Relaxed surfaces of CeHf7O16 (P-1)

Miller indices refer to the conventional cell with roughly a = 8.6 Å, b = 8.6 Å, c = 9.6 Å, alpha = 110.4°, beta = 107.4°, gamma = 105.7°. A slab's termination, or an adsorbate's site, needn't be the most stable one. Unless it was free, the lattice is the bulk crystal's, which may come from another functional.

A (111) slab (8 Ce, 56 Hf and 128 O atoms), relaxed in r2SCAN:
192
Lattice="13.6808 0 0 6.5271 13.1196 0 0 0 27.6655" pbc="T T F"
O 13.529 2.935 7.748
O 10.044 9.531 7.843
O 16.852 9.523 7.843
O 6.773 3.035 7.896
O 11.576 0.662 8.21
O 2.862 3.768 8.238
O 6.229 10.223 8.246
O 9.792 3.769 8.301
O 13.041 10.346 8.287
O 5.039 0.575 8.367
O 15.094 7.114 8.403
O 8.481 7.153 8.367
O 1.462 0.828 8.719
Hf 11.756 2.783 8.657
Hf 15.104 9.371 8.741
Hf 5.014 2.74 8.773
O 11.968 4.904 8.829
Hf 8.303 9.34 8.76
O 15.204 11.468 8.834
Ce 6.38 12.35 8.811
O 8.081 0.767 8.903
O 4.963 4.827 8.905
O 4.386 7.32 8.893
O 11.388 7.323 8.932
O 8.445 11.453 8.889
Hf 3.01 5.701 9.014
Hf 10.003 5.731 9.034
Hf 13.217 12.277 8.999
Hf 14.942 2.848 9.12
Ce 6.455 6.359 9.07
Hf 11.419 9.388 9.238
Hf 18.236 9.362 9.247
Hf 8.177 2.821 9.291
Hf 13.288 6.423 9.287
Hf 9.788 13.022 9.295
Hf 16.503 13.005 9.28
O 8.04 4.966 9.832
O 14.762 4.965 9.778
O 11.235 11.567 9.779
O 18.018 11.557 9.772
O 13.456 8.437 9.91
O 3.464 1.843 10.026
O 10.164 1.866 10.018
O 6.636 8.398 9.963
O 13.051 2.45 10.15
O 6.243 2.572 10.329
O 9.474 9.133 10.325
O 16.318 9.169 10.32
O 3.297 5.512 10.977
O 10.191 5.569 11.005
O 6.606 12.15 11.01
O 13.435 12.072 10.955
O 13.011 6.122 11.316
O 9.449 12.745 11.345
O 16.221 12.74 11.333
O 6.165 6.179 11.413
O 1.644 3.051 11.492
O 4.865 9.579 11.501
O 11.565 9.645 11.505
O 8.399 3.044 11.571
Hf 15.048 5.22 11.917
Hf 8.214 5.252 11.923
Hf 11.451 11.808 11.882
Hf 18.354 11.755 11.894
O 5.1 0.72 12.143
Hf 3.167 1.688 12.141
Hf 9.92 1.687 12.134
O 8.345 7.283 12.142
Hf 6.402 8.197 12.113
O 11.793 0.651 12.152
O 15.28 7.259 12.169
Ce 13.253 8.324 12.158
Ce 13.282 2.217 12.294
Hf 6.434 2.304 12.34
O 11.248 3.265 12.295
Hf 16.615 8.868 12.328
O 7.732 9.781 12.344
O 4.499 3.233 12.372
Hf 9.66 8.867 12.351
O 14.748 9.86 12.397
Hf 4.612 5.255 12.566
Hf 11.474 5.257 12.607
Hf 7.913 11.798 12.603
Hf 14.789 11.861 12.571
O 7.988 0.915 12.924
O 4.424 7.485 12.919
O 1.278 0.848 12.994
O 6.65 4.336 13.041
O 11.154 7.441 13.003
O 13.49 4.416 13.137
O 9.906 10.905 13.113
O 16.878 10.891 13.11
O 12.842 11.543 13.34
O 2.681 4.977 13.445
O 9.555 5.009 13.469
O 5.999 11.595 13.466
O 3.361 1.438 14.221
O 10.167 1.407 14.196
O 6.569 7.94 14.2
O 13.407 7.992 14.326
O 6.232 1.999 14.528
O 13.073 2.08 14.625
O 9.372 8.645 14.556
O 16.343 8.631 14.553
O 11.735 5.501 14.742
O 4.763 5.568 14.672
O 8.144 12.051 14.747
O 15.095 12.095 14.663
Hf 1.429 1.161 15.099
Hf 8.248 1.159 15.059
Hf 4.656 7.738 15.063
Hf 11.461 7.675 15.095
O 15.223 3.183 15.293
Hf 13.288 4.112 15.325
O 11.501 9.675 15.268
O 18.518 9.754 15.321
Hf 9.635 10.667 15.337
Hf 16.59 10.669 15.314
O 8.474 3.151 15.371
Ce 6.441 4.199 15.371
Hf 2.874 4.728 15.524
Hf 9.802 4.729 15.531
O 14.622 5.696 15.522
O 7.929 5.765 15.513
Ce 12.997 11.212 15.508
O 10.969 12.276 15.496
O 17.904 12.252 15.523
Hf 6.167 11.338 15.552
Hf 4.675 1.195 15.748
Hf 11.509 1.163 15.743
Hf 14.799 7.728 15.784
Hf 7.895 7.781 15.771
O 11.324 3.371 16.094
O 4.397 3.365 16.174
O 14.684 9.89 16.16
O 7.703 9.956 16.164
O 13.557 0.237 16.253
O 6.712 0.294 16.35
O 10.028 6.795 16.332
O 16.8 6.791 16.32
O 9.531 0.847 16.66
O 2.744 0.904 16.689
O 5.962 7.386 16.655
O 12.814 7.463 16.711
O 13.479 3.844 17.337
O 9.931 10.366 17.345
O 16.775 10.402 17.341
O 6.671 3.966 17.515
O 2.578 4.573 17.639
O 9.559 4.55 17.648
O 5.933 11.138 17.703
O 11.682 1.45 17.834
O 12.794 11.098 17.755
O 4.961 1.451 17.887
O 8.231 7.978 17.894
O 15.014 7.968 17.887
Hf 11.545 3.595 18.375
Hf 9.747 6.53 18.385
Hf 16.461 6.514 18.371
Hf 14.83 10.147 18.427
Hf 8.014 10.173 18.419
Hf 12.961 13.113 18.378
Hf 4.781 3.568 18.545
Ce 13.268 0.057 18.595
Hf 9.719 0.685 18.632
Hf 3.031 0.715 18.652
Hf 13.033 7.259 18.667
O 14.862 12.212 18.733
O 7.754 1.512 18.837
O 1.078 1.589 18.76
O 11.641 5.649 18.763
O 4.123 8.083 18.776
O 11.045 8.067 18.832
O 8.182 12.216 18.772
Hf 14.708 3.676 18.892
O 4.579 5.588 18.947
Ce 6.188 7.185 18.854
Hf 11.145 10.165 18.925
Hf 17.946 10.195 18.906
Hf 7.966 3.633 19.009
O 14.683 5.841 19.298
O 11.155 12.422 19.262
O 17.768 12.383 19.298
O 3.179 2.648 19.428
O 9.93 2.647 19.365
O 13.209 9.189 19.379
O 6.339 9.313 19.42
O 8.147 5.754 19.455
O 12.949 3.381 19.769
O 9.398 10.012 19.822
O 16.206 10.004 19.822
O 6.193 3.481 19.918

A (11-3) slab (8 Ce, 56 Hf and 128 O atoms), relaxed in r2SCAN:
192
Lattice="13.6808 0 0 6.5976 13.189 0 0 0 27.6998" pbc="T T F"
O 11.55 1.037 7.836
O 15.217 7.786 7.754
O 4.887 1.121 7.878
O 8.188 7.72 7.887
O 11.839 6.78 8.229
O 1.971 0.178 8.286
O 8.646 0.286 8.332
O 13.483 3.643 8.351
O 5.14 6.869 8.352
O 9.936 10.13 8.436
O 16.813 10.124 8.449
Ce 13.462 1.28 8.548
O 6.615 3.508 8.467
O 13.656 10.062 8.733
Hf 6.61 1.282 8.799
Hf 9.915 7.825 8.791
Hf 16.896 7.861 8.806
O 6.271 12.255 8.832
O 3.533 3.337 8.861
O 10.34 3.325 8.888
O 2.947 5.763 8.924
Hf 4.949 4.901 9.043
O 9.745 5.743 9.007
O 6.845 9.888 8.953
Hf 8.327 11.453 8.977
Hf 15.105 11.563 9.037
Hf 11.756 4.896 9.053
Ce 13.643 7.846 9.107
O 13.097 12.412 9.054
Hf 3.483 1.253 9.274
Hf 10.235 1.26 9.335
Hf 8.434 4.209 9.341
Hf 15.304 4.229 9.314
Hf 6.783 7.844 9.3
Hf 11.763 10.843 9.324
Hf 18.577 10.788 9.317
O 6.963 5.665 9.774
O 10.356 12.289 9.841
O 17.114 12.279 9.838
O 13.777 5.611 9.853
O 1.512 2.247 9.968
O 8.278 2.207 10.006
O 4.767 8.796 10.011
O 11.584 8.84 9.99
O 5.368 1.548 10.349
O 12.121 1.582 10.309
O 15.618 8.096 10.335
O 8.708 8.065 10.36
O 8.179 11.66 10.929
O 4.663 5.042 10.997
O 11.59 5.123 11.019
O 14.915 11.691 11.008
O 8.799 4.371 11.396
O 15.566 4.449 11.379
O 12.053 11.02 11.384
O 18.765 10.97 11.371
O 3.195 1.004 11.598
O 10.004 0.991 11.588
O 6.536 7.684 11.564
O 13.367 7.581 11.67
Hf 13.545 5.409 11.946
Hf 10.067 11.985 11.921
Hf 16.838 11.975 11.943
Ce 6.697 5.412 12.028
Hf 8.515 2.331 12.127
Hf 1.673 2.409 12.132
Hf 11.838 8.955 12.128
O 13.404 3.369 12.164
Hf 4.926 8.946 12.175
O 9.875 9.946 12.179
O 16.671 9.918 12.226
O 7.139 0.793 12.338
O 13.977 0.921 12.302
Hf 12.041 1.796 12.311
O 6.558 3.241 12.304
O 10.506 7.416 12.313
O 17.29 7.389 12.335
Hf 15.347 8.326 12.347
Hf 5.165 1.716 12.356
Hf 8.568 8.376 12.356
Hf 3.357 5.371 12.644
Hf 10.314 5.388 12.633
Ce 6.756 11.97 12.577
Hf 13.582 11.977 12.603
O 3.664 3.174 12.938
O 10.59 3.186 12.933
O 13.825 9.77 12.853
O 6.983 9.678 12.996
O 15.117 6.281 13.12
O 11.574 12.875 13.095
O 18.337 12.971 13.129
O 8.419 6.388 13.158
O 12.207 5.601 13.506
O 8.747 12.243 13.51
O 15.498 12.198 13.483
O 5.213 5.661 13.551
O 8.503 2.601 14.149
O 1.509 2.661 14.194
O 11.566 9.208 14.19
O 4.816 9.252 14.217
O 5.297 1.874 14.542
O 12.28 1.981 14.579
O 15.658 8.479 14.571
O 8.739 8.576 14.605
O 13.331 11.772 14.703
O 3.126 5.076 14.767
O 10.052 5.088 14.762
O 6.489 11.681 14.846
Hf 3.402 2.873 15.066
Hf 10.359 2.891 15.056
Hf 6.732 9.473 15.096
Ce 13.558 9.481 15.123
Hf 8.551 6.546 15.344
Hf 11.746 13.075 15.344
O 3.21 0.846 15.386
O 10.107 0.873 15.365
O 7.158 5.02 15.396
Hf 15.356 6.466 15.388
O 13.42 7.341 15.397
O 6.577 7.469 15.362
Hf 18.648 13.124 15.353
O 13.993 4.892 15.536
O 10.438 11.505 15.521
O 17.323 11.533 15.474
Hf 15.388 12.505 15.525
Hf 5.201 5.931 15.573
Hf 12.043 5.852 15.568
Hf 8.476 12.496 15.571
Ce 7.019 2.849 15.672
Hf 13.852 2.853 15.753
Hf 10.247 9.466 15.778
Hf 17.157 9.475 15.756
O 0.349 0.681 16.03
O 7.18 0.577 16.136
O 3.712 7.27 16.111
O 10.521 7.258 16.102
O 11.831 3.813 16.321
O 4.917 3.891 16.303
O 8.26 10.43 16.316
O 15.23 10.48 16.328
O 2.126 3.139 16.681
O 9.053 3.22 16.703
O 5.398 9.76 16.692
O 12.134 9.791 16.771
O 5.009 0.196 17.34
O 11.779 0.166 17.364
O 8.348 6.714 17.351
O 15.276 6.68 17.391
O 12.204 6.014 17.732
O 5.438 6.055 17.694
O 8.73 12.611 17.71
O 15.547 12.655 17.688
O 13.62 2.65 17.847
O 6.753 2.597 17.926
O 9.958 9.161 17.858
O 16.88 9.172 17.862
Hf 6.933 0.418 18.4
Hf 12.093 4.032 18.385
Hf 5.283 4.053 18.359
Hf 10.233 7.008 18.426
Hf 17.162 7.002 18.364
Hf 8.551 10.608 18.376
Hf 15.418 10.662 18.383
Ce 13.754 0.415 18.593
Hf 1.96 3.366 18.646
O 7.217 9.038 18.646
O 3.971 2.518 18.693
Hf 8.767 3.36 18.657
Hf 5.209 9.887 18.663
Hf 11.987 9.998 18.723
O 13.469 11.562 18.746
O 10.769 2.498 18.776
O 3.376 4.936 18.812
O 10.184 4.924 18.839
Hf 3.802 0.436 18.908
Hf 10.501 0.401 18.893
Hf 7.106 6.98 18.901
O 14.043 9.196 18.868
O 6.657 11.389 18.967
O 7.101 4.754 19.233
Ce 13.935 6.981 19.152
O 8.576 1.392 19.348
O 13.914 4.619 19.349
O 10.377 11.32 19.264
O 17.181 11.327 19.251
O 5.07 7.975 19.368
O 11.745 8.084 19.414
O 1.878 1.481 19.471
O 5.528 0.542 19.813
O 8.829 7.14 19.822
O 12.18 0.475 19.946
O 15.847 7.225 19.864

A (1-31) slab (8 Ce, 56 Hf and 128 O atoms), relaxed in r2SCAN:
192
Lattice="14.6535 0 0 6.156 13.6464 0 0 0 26.5489" pbc="T T F"
O 9.466 2.367 7.906
O 12.631 9.05 7.908
O 2.073 2.331 7.964
O 5.234 9.279 7.983
O 15.066 11.251 8.07
O 6.424 1.57 8.174
O 13.812 1.67 8.25
O 4.297 4.178 8.2
O 11.741 4.263 8.219
O 9.611 8.551 8.192
O 17.059 8.69 8.164
O 8.149 5.265 8.312
O 7.486 11.161 8.283
O 15.159 4.952 8.375
O 10.83 11.977 8.439
O 18.347 11.978 8.489
Ce 13.028 10.923 8.701
Hf 2.357 4.069 8.845
Hf 9.793 4.132 8.793
Hf 5.967 3.481 8.929
Hf 5.556 10.983 8.899
Hf 8.409 1.134 9.043
Hf 13.457 3.659 8.962
Ce 15.381 7.273 8.971
Hf 9.227 10.548 8.965
Hf 16.712 10.613 8.968
Hf 8.235 7.19 9.096
Hf 4.167 8.022 9.103
Hf 5.016 0.264 9.211
Hf 1.052 1.127 9.168
Hf 11.438 7.974 9.176
Hf 12.4 0.395 9.252
O 17.391 6.307 9.408
O 6.113 7.159 9.425
O 10.18 6.35 9.528
O 13.131 13.114 9.527
O 2.952 0.334 9.627
O 10.328 0.373 9.575
O 13.29 7.122 9.629
O 20.478 13.14 9.576
O 8.016 2.937 9.85
O 15.388 9.263 10.049
O 11.197 9.751 10.046
O 4.96 2.226 10.127
O 15.412 2.92 10.056
O 18.518 9.802 10.07
O 12.382 2.284 10.181
O 8.167 9.122 10.153
O 5.876 4.528 10.672
O 13.217 4.673 10.745
O 9.001 11.499 10.743
O 16.322 11.526 10.763
O 2.879 4.059 10.896
O 10.292 4.099 10.856
O 6.005 10.863 10.928
O 8.201 6.594 11.039
O 13.333 10.891 11.035
O 15.38 6.596 11.134
O 11.147 13.353 11.167
O 18.48 13.378 11.178
O 8.406 0.603 11.262
O 4.072 7.525 11.258
O 1.069 0.678 11.388
O 11.497 7.527 11.405
Ce 6.091 6.492 11.603
Hf 17.241 6.035 11.729
Hf 13.367 6.499 11.662
Hf 9.095 13.326 11.661
Hf 16.438 13.34 11.657
Hf 10.036 6.041 11.766
Hf 13.033 12.816 11.808
Hf 20.377 12.799 11.779
Hf 4.718 3.265 11.928
Hf 12.121 3.282 11.933
Hf 7.907 10.085 11.901
Hf 15.189 10.124 11.927
Hf 1.387 2.837 12.031
Ce 8.626 2.838 11.995
Hf 4.426 9.639 12.074
Hf 11.807 9.657 12.069
O 3.276 1.816 12.339
O 10.663 1.76 12.389
O 13.699 8.63 12.368
O 6.32 8.708 12.405
O 6.534 2.647 12.538
O 14.011 2.738 12.465
O 9.789 9.617 12.535
O 17.052 9.556 12.513
O 7.568 12.074 12.69
O 4.403 5.189 12.797
O 11.798 5.263 12.786
O 14.893 12.096 12.799
O 16.122 4.645 12.946
O 8.802 4.752 12.961
O 19.245 11.411 13
O 11.913 11.452 13.036
O 9.555 7.03 13.549
O 16.887 6.989 13.513
O 13.841 0.043 13.588
O 6.521 0.15 13.603
O 13.906 6.345 13.75
O 17.002 13.178 13.763
O 9.743 13.252 13.752
O 6.578 6.367 13.859
O 1.455 2.148 14.01
O 4.357 8.824 14.014
O 11.748 8.885 14.036
O 8.633 2.057 14.084
O 7.826 9.733 14.144
O 4.714 2.979 14.21
O 11.981 3.034 14.16
O 15.1 9.812 14.181
Hf 6.603 1.958 14.518
Hf 9.72 8.802 14.475
Hf 16.993 8.784 14.48
Hf 3.272 1.529 14.621
Hf 10.522 1.513 14.616
Ce 14.017 1.957 14.554
Hf 13.61 8.317 14.622
Hf 6.239 8.356 14.648
Hf 15.766 5.625 14.741
Hf 8.422 5.642 14.77
Hf 11.558 12.406 14.82
Hf 18.764 12.4 14.783
Hf 5.051 5.115 14.888
Hf 12.362 5.101 14.892
Ce 8.055 11.949 14.946
Hf 15.432 11.943 14.887
O 17.302 10.914 15.144
O 6.921 4.116 15.161
O 14.237 4.192 15.287
O 10.074 10.916 15.291
O 2.999 5.088 15.382
O 10.32 5.064 15.37
O 13.419 11.845 15.415
O 15.467 7.55 15.514
O 5.945 11.848 15.51
O 8.141 7.578 15.621
O 5.111 0.735 15.653
O 12.351 0.696 15.693
O 9.426 0.122 15.804
O 5.145 6.942 15.805
O 12.478 6.915 15.786
O 2.114 0.267 15.876
O 10.262 2.511 16.368
O 3.03 2.569 16.422
O 5.979 9.32 16.396
O 7.231 1.875 16.493
O 10.281 8.639 16.479
O 17.602 8.69 16.502
O 13.412 9.178 16.5
O 14.627 1.857 16.699
O 5.037 4.461 16.922
O 15.51 11.319 16.92
O 12.315 4.422 16.973
O 8.321 5.301 16.973
O 15.669 5.328 17.022
O 18.62 12.091 17.021
O 8.033 11.282 17.123
O 11.408 12.134 17.141
Hf 10.244 4.4 17.297
Hf 2.974 4.531 17.338
Hf 6.937 3.668 17.381
Hf 9.979 10.42 17.446
Hf 17.361 10.467 17.373
Hf 14.234 3.661 17.506
Hf 5.911 11.251 17.453
Hf 9.186 1.135 17.587
Hf 2.023 1.314 17.62
Hf 8.59 7.458 17.65
Hf 12.088 7.828 17.581
Hf 4.919 7.893 17.583
Ce 13.418 11.168 17.578
Hf 5.633 0.725 17.703
Hf 12.851 0.663 17.756
Ce 15.772 7.518 17.848
O 3.316 6.464 18.11
O 10.453 6.463 18.06
O 5.997 13.176 18.237
O 13.64 13.489 18.174
O 10.903 0.532 18.33
O 3.693 0.617 18.349
O 8.831 3.125 18.299
O 6.66 7.28 18.266
O 1.566 3.225 18.375
O 11.74 9.751 18.385
O 4.535 9.891 18.357
O 13.734 7.19 18.479
O 13.177 2.428 18.643
O 5.917 2.463 18.585
O 8.912 9.162 18.566
O 16.169 9.391 18.641

A (-311) slab (8 Ce, 56 Hf and 128 O atoms), relaxed in r2SCAN:
192
Lattice="14.7471 0 0 -6.1824 13.6043 0 0 0 26.5594" pbc="T T F"
O 1.211 5.446 7.809
O 8.595 5.509 7.996
O -1.9 12.279 7.975
O 5.441 12.273 8.013
O -1.914 6.214 8.154
O 5.666 6.21 8.236
O 0.212 10.167 8.248
O 7.821 10.294 8.155
O -4.803 12.982 8.203
O 2.501 13.162 8.179
O 10.869 3.632 8.314
O 3.468 3.691 8.336
O 4.186 9.488 8.382
O -0.417 2.794 8.484
O 7.035 2.812 8.505
O -3.518 9.607 8.451
Ce 0.197 6.948 8.818
Hf 5.915 10.542 8.825
Ce 2.126 10.961 8.815
Hf 1.473 3.778 8.894
Hf 8.911 3.786 8.904
Hf -1.699 10.557 8.923
Hf 9.545 10.968 8.857
Hf 5.239 4.235 8.991
Hf 12.618 4.246 8.978
Hf -0.163 0.743 9.148
Hf -2.938 13.536 9.1
Hf 4.398 13.558 9.149
Hf 7.259 0.776 9.215
Hf 7.54 6.726 9.162
Hf 4.295 7.541 9.245
Hf -3.269 7.487 9.283
O 1.768 1.623 9.412
O 5.198 0.793 9.514
O 2.23 7.61 9.535
O 12.486 0.794 9.552
O 9.195 1.642 9.585
O 9.437 7.536 9.631
O -1.433 8.424 9.621
O 6.205 8.383 9.624
O 8.265 12.357 9.86
O -0.134 4.994 9.964
O 7.21 4.963 10.082
O -3.275 11.772 10.062
O 3.979 11.841 10.093
O 0.986 12.414 10.108
O 4.263 5.646 10.202
O 11.577 5.635 10.198
O 9.329 10.036 10.678
O 4.981 3.25 10.765
O 12.398 3.273 10.783
O 1.853 10.034 10.787
O 9.432 3.908 10.911
O 2.017 3.997 10.889
O -1.105 10.681 10.935
O 6.149 10.687 10.881
O -0.268 1.157 11.124
O 3.377 0.423 11.248
O 7.206 1.323 11.181
O -3.317 8.154 11.232
O 4.133 8.193 11.184
O 10.613 0.466 11.335
O 7.545 7.23 11.403
O 0.211 7.329 11.354
Hf 5.179 1.432 11.612
Hf 12.46 1.435 11.632
Hf 2.083 8.226 11.671
Hf 9.404 8.242 11.682
Ce 1.727 1.904 11.823
Hf 9.128 1.932 11.755
Hf -1.374 8.73 11.8
Hf 6.018 8.738 11.805
Ce 8.151 11.575 11.842
Hf 0.791 11.462 11.929
Hf 3.909 4.692 11.958
Hf 11.307 4.662 11.959
Hf 0.454 5.201 11.976
Hf 7.82 5.159 12.042
Hf -2.608 11.94 12.06
Hf 4.632 11.926 12.079
O 9.725 6.094 12.338
O 2.377 6.136 12.358
O -0.723 12.898 12.38
O 6.479 12.985 12.426
O 5.783 5.188 12.548
O -1.544 5.276 12.479
O -4.614 12.178 12.494
O 2.647 11.981 12.564
O 3.62 2.749 12.84
O 10.923 2.689 12.808
O 7.967 3.306 12.834
O 7.841 9.442 12.793
O 0.439 9.519 12.837
O 0.499 3.397 12.987
O -2.507 10.15 12.983
O 4.888 10.142 12.989
O 8.769 0.924 13.573
O -1.802 7.783 13.571
O 5.593 7.775 13.577
O 1.301 1.015 13.726
O 5.648 1.572 13.719
O 2.647 8.406 13.722
O 13.092 1.632 13.751
O 9.992 8.484 13.767
O 0.439 5.945 13.996
O -2.697 12.737 14.012
O 11.354 4.941 14.133
O 7.7 5.747 14.066
O 4.63 12.649 14.08
O 3.81 5.028 14.18
O 0.709 11.789 14.202
O 8.108 11.831 14.222
Hf -1.546 5.999 14.481
Hf 5.695 5.985 14.499
Hf -4.734 12.766 14.517
Hf 2.295 6.463 14.63
Hf 2.632 12.725 14.583
Hf -0.823 13.233 14.602
Hf 6.527 13.263 14.601
Ce 7.542 2.417 14.737
Ce 9.682 6.35 14.717
Hf 0.14 2.389 14.805
Hf -2.932 9.187 14.754
Hf 4.46 9.196 14.759
Hf 4.089 2.889 14.948
Hf 11.556 2.886 14.927
Hf 1.003 9.699 14.889
Hf 8.429 9.683 14.878
O -1.345 3.855 15.224
O 2.875 10.596 15.205
O -4.459 10.695 15.156
O 5.891 3.898 15.311
O 6.403 9.771 15.327
O 2.062 2.998 15.379
O 9.537 3.164 15.435
O -1.047 9.732 15.375
O -0.164 0.413 15.648
O 4.191 7.244 15.624
O 7.252 0.324 15.67
O -3.063 7.239 15.678
O 11.618 1.048 15.777
O 4.287 1.071 15.794
O 1.233 7.891 15.773
O 8.504 7.889 15.882
O -1.177 12.279 16.357
O 6.257 12.291 16.362
O 2.1 5.511 16.451
O -0.893 6.084 16.466
O 6.361 6.153 16.498
O -4.124 12.962 16.478
O 3.22 12.931 16.595
O 9.568 5.568 16.7
O -3.119 9.542 16.935
O 4.519 9.501 16.938
O 8.397 10.389 16.928
O 0.073 2.679 16.974
O 4.071 3.528 17.045
O 11.53 3.527 17.008
O 0.856 10.316 17.025
O 7.501 2.698 17.147
Hf 2.01 3.545 17.344
Hf -1.209 10.384 17.315
Hf 6.355 10.438 17.276
Hf 9.432 3.578 17.411
Hf -1.312 4.368 17.41
Hf -4.453 11.2 17.398
Hf 6.024 4.389 17.459
Hf 4.03 0.086 17.569
Hf 11.398 0.075 17.581
Hf 4.785 7.368 17.637
Hf 0.358 0.534 17.655
Hf 7.796 0.543 17.665
Ce 0.96 6.964 17.744
Hf 8.288 6.957 17.702
Hf -2.828 7.383 17.735
Ce 2.889 10.977 17.741
O 2.233 1.508 18.055
O 9.686 1.527 18.076
O 6.605 8.318 18.109
O 5.8 0.63 18.224
O 13.147 0.689 18.245
O -1.1 8.437 18.177
O 2.874 7.758 18.312
O -2.579 11.715 18.324
O 0.585 4.763 18.38
O 7.889 4.943 18.356
O 10.012 7.631 18.404
O 5 11.711 18.405
O -2.355 5.652 18.547
O 4.986 5.646 18.584
O -5.508 12.416 18.563
O 1.875 12.479 18.751

A (10-1) slab (4 Ce, 28 Hf and 64 O atoms), relaxed in r2SCAN:
96
Lattice="8.6116 0 0 2.9691 9.1305 0 0 0 28.7299" pbc="T T F"
O 2.2 5.087 7.846
O 5.17 0.662 7.917
O 9.528 7.349 7.937
O 3.905 2.872 7.974
O 5.149 6.573 8.019
O 1.285 0.091 8.137
O 7.866 2.008 8.074
Ce 3.176 7.191 8.072
O 6.951 4.51 8.248
Hf 3.101 0.998 8.304
Hf 8.782 5.457 8.327
Hf 5.98 2.596 8.431
O 1.971 2.187 9.471
Hf 2.924 4.02 9.51
O 7.699 6.712 9.49
Hf 8.717 8.545 9.512
Hf 8.738 1.24 9.65
Hf 5.866 5.768 9.704
O 3.717 0.083 9.891
O 9.493 4.633 9.914
O 10.881 8.436 9.908
O 5.097 3.805 9.994
O 3.629 6.01 10.026
O 6.404 1.485 10.102
O 8.48 2.455 11.386
O 5.548 7.072 11.353
O 1.289 0.199 11.487
O 7.102 4.704 11.454
O 2.575 3.836 11.619
O 8.345 8.374 11.598
Hf 6.177 2.807 11.708
Hf 3.358 7.387 11.677
Hf 3.389 0.016 11.926
Hf 9.211 4.557 11.941
O 10.192 6.383 12.02
O 4.38 1.781 12.096
O 10.869 8.7 12.949
O 5.071 3.997 13.046
Hf 8.967 1.304 13.142
Ce 6.109 5.891 13.257
Hf 9.129 7.69 13.325
O 7.012 2.074 13.368
Hf 3.262 3.079 13.369
O 4.007 6.708 13.491
O 2.417 1.119 13.596
O 8.372 5.716 13.603
O 9.67 3.408 13.669
O 6.874 8.073 13.659
O 4.284 2.15 15.127
O 2.986 4.458 15.061
O 10.239 6.748 15.134
O 8.751 8.924 15.07
O 8.649 1.158 15.239
Hf 3.527 0.176 15.405
Hf 9.395 4.787 15.361
O 5.645 5.792 15.362
Ce 6.548 1.975 15.473
Hf 3.689 6.563 15.588
O 7.585 3.87 15.684
O 4.756 8.296 15.781
O 8.276 6.086 16.634
O 2.464 1.483 16.71
Hf 3.446 3.31 16.789
Hf 9.267 7.85 16.804
Hf 6.479 5.059 17.022
Hf 0.687 0.479 17.053
O 1.469 4.03 17.111
O 7.28 8.623 17.132
O 2.756 7.668 17.243
O 5.554 3.162 17.276
O 4.176 5.412 17.344
O 7.108 0.794 17.377
O 6.252 6.381 18.628
O 9.027 1.856 18.704
O 7.559 4.061 18.736
O 3.163 3.234 18.816
O 8.939 7.783 18.839
O 4.745 8.561 18.822
Hf 6.79 2.098 19.026
Hf 3.918 6.626 19.08
O 4.958 1.154 19.24
Hf 9.732 3.846 19.22
Hf 6.908 8.451 19.218
O 2.073 5.679 19.259
Hf 6.676 5.27 20.299
Hf 3.874 2.409 20.403
Hf 9.555 6.869 20.426
O 5.705 3.356 20.481
O 2.759 7.776 20.593
Ce 0.869 0.676 20.658
O 7.507 1.293 20.711
O 4.79 5.859 20.656
O 3.129 0.517 20.793
O 8.751 4.994 20.756
O 7.486 7.205 20.812
O 1.845 2.78 20.884

A (1-11) slab (4 Ce, 28 Hf and 64 O atoms), relaxed in r2SCAN:
96
Lattice="10.4167 0 0 0.0661 10.3726 0 0 0 26.0433" pbc="T T F"
O 6.916 3.234 7.991
O 6.788 8.403 8.032
O 1.457 8.455 8.01
O 1.588 3.231 8.062
O 4.071 6.2 8.191
O 4.242 0.91 8.299
O 9.415 0.855 8.268
O 9.377 5.954 8.282
Ce 5.415 4.545 8.664
Hf 0.29 4.471 8.925
Hf 0.288 9.726 8.948
Hf 5.565 9.696 8.909
Hf 8.105 7.224 9.133
Hf 2.722 7.329 9.143
Hf 2.846 2.025 9.172
Hf 8.085 2.031 9.151
O 1.563 0.574 9.711
O 6.781 0.613 9.679
O 1.503 5.79 9.676
O 6.743 5.849 9.743
O 3.973 8.852 9.91
O 9.177 3.612 10.043
O 9.239 8.777 9.989
O 3.896 3.61 10.075
O 1.247 3.386 10.638
O 1.336 8.544 10.644
O 6.609 8.66 10.582
O 6.524 3.315 10.655
O 3.581 6.408 10.932
O 3.659 1.245 11.036
O 8.919 1.231 10.992
O 8.892 6.44 10.999
Hf 2.422 4.826 11.501
Hf 7.667 4.813 11.467
Hf 2.46 10.054 11.537
Hf 7.688 10.101 11.534
Hf 10.207 2.559 11.844
Ce 5.105 7.647 11.806
Hf 5.012 2.53 11.851
Hf 10.265 7.657 11.851
O 6.23 0.911 12.35
O 1.084 0.984 12.328
O 1.058 6.057 12.348
O 6.404 6.011 12.457
O 9.144 4.126 12.739
O 9.125 9.184 12.724
O 3.92 4.087 12.762
O 3.921 9.306 12.816
O 1.416 8.829 13.227
O 6.543 3.636 13.305
O 1.351 3.675 13.282
O 6.629 8.952 13.32
O 9.284 1.752 13.586
O 4.213 1.706 13.695
O 4.187 6.779 13.716
O 9.457 6.852 13.693
Ce 0.166 0.116 14.237
Hf 5.422 0.105 14.193
Hf 0.259 5.233 14.192
Hf 5.48 5.203 14.199
Hf 2.848 2.936 14.542
Hf 8.066 8.034 14.509
Hf 2.877 8.081 14.506
Hf 8.02 2.95 14.576
O 6.796 1.323 15.044
O 1.612 6.517 15.007
O 1.69 1.354 15.111
O 6.768 6.532 15.051
O 4.024 4.377 15.405
O 9.163 4.447 15.388
O 4.001 9.591 15.399
O 9.145 9.475 15.461
O 1.375 4.153 15.968
O 6.511 4.15 16
O 1.364 9.283 16.133
O 6.515 9.358 16.054
O 8.945 1.913 16.301
O 3.708 7.188 16.332
O 3.768 1.972 16.368
O 8.906 7.149 16.364
Hf 2.549 0.433 16.9
Hf 7.583 0.539 16.91
Hf 2.425 5.738 16.871
Hf 7.603 5.731 16.892
Hf 4.981 3.292 17.119
Hf 5.049 8.409 17.096
Hf 10.189 8.439 17.134
Ce 10.273 3.218 17.38
O 1.029 6.853 17.744
O 6.31 1.808 17.761
O 6.273 6.908 17.775
O 1.2 1.563 17.852
O 3.683 4.531 17.981
O 3.88 9.68 18.034
O 8.966 9.732 18.012
O 8.772 4.529 18.052
